Relaxed crystal structures

NaGaTe2 (I4/mcm), relaxed in HSE06:
{"group": "I4/mcm", "cell": {"a": 8.234, "c": 6.85}, "sites": [["Na", "4a", 0, 0, 0.25], ["Ga", "4b", 0, 0.5, 0.25], ["Te", "8h", 0.1734, 0.6734, 0]]}

CsGaS2 (C2/c), relaxed in HSE06:
{"group": "C2/c", "cell": {"a": 7.674, "b": 12.355, "c": 5.94, "beta": 112.69}, "sites": [["Cs", "4e", 0, 0.1439, 0.25], ["Ga", "4e", 0, 0.5037, 0.25], ["S", "8f", 0.1764, 0.4018, 0.0938]]}

LiGaS2 (Pna21), relaxed in HSE06:
{"group": "Pna2_1", "cell": {"a": 6.56, "b": 7.881, "c": 6.237}, "sites": [["Li", "4a", 0.0859, 0.1222, 0], ["Ga", "4a", 0.0731, 0.6262, 0.0047], ["S", "4a", 0.0664, 0.6164, 0.3717], ["S", "4a", 0.0954, 0.1365, 0.3904]]}

LiGaSe2 (Pna21), relaxed in HSE06:
{"group": "Pna2_1", "cell": {"a": 6.887, "b": 8.281, "c": 6.59}, "sites": [["Li", "4a", 0.0878, 0.122, 0], ["Ga", "4a", 0.0732, 0.6259, 0.0027], ["Se", "4a", 0.067, 0.6188, 0.3704], ["Se", "4a", 0.0932, 0.1344, 0.3868]]}

CuGaO2 (R-3m), relaxed in HSE06:
{"group": "R-3m", "cell": {"a": 2.98, "c": 17.136}, "sites": [["Cu", "3a", 0, 0, 0], ["Ga", "3b", 0, 0, 0.5], ["O", "6c", 0, 0, 0.1082]]}

NaGaO2 (Pna21), relaxed in HSE06:
{"group": "Pna2_1", "cell": {"a": 5.565, "b": 7.138, "c": 5.329}, "sites": [["Na", "4a", 0.0717, 0.1224, 0], ["Ga", "4a", 0.0638, 0.6262, 0.0139], ["O", "4a", 0.0405, 0.5882, 0.3564], ["O", "4a", 0.1156, 0.1639, 0.4335]]}

GaO(OH) (Pmn21), relaxed in HSE06:
{"group": "Pmn2_1", "cell": {"a": 2.957, "b": 4.356, "c": 4.916}, "sites": [["Ga", "2a", 0, 0.2196, 0], ["O", "2a", 0, 0.0057, 0.3464], ["O", "2a", 0, 0.5, 0.6397], ["H", "2a", 0, 0.3155, 0.5179]]}

LiGaO2 (Pna21), relaxed in HSE06:
{"group": "Pna2_1", "cell": {"a": 5.406, "b": 6.359, "c": 5.017}, "sites": [["Li", "4a", 0.0824, 0.1245, 0], ["Ga", "4a", 0.0825, 0.6261, -0.0042], ["O", "4a", 0.0694, 0.6127, 0.6269], ["O", "4a", 0.092, 0.1382, 0.6044]]}

GaN (P63mc), relaxed in HSE06:
{"group": "P6_3mc", "cell": {"a": 3.185, "c": 5.177}, "sites": [["Ga", "2b", "1/3", "2/3", 0], ["N", "2b", "1/3", "2/3", 0.3772]]}

GaOF (Pmn21), relaxed in HSE06:
{"group": "Pmn2_1", "cell": {"a": 3.043, "b": 4.497, "c": 4.621}, "sites": [["Ga", "2a", 0, 0.1994, 0], ["O", "2a", 0, 0.9443, 0.3199], ["F", "2a", 0, 0.5527, 0.7183]]}
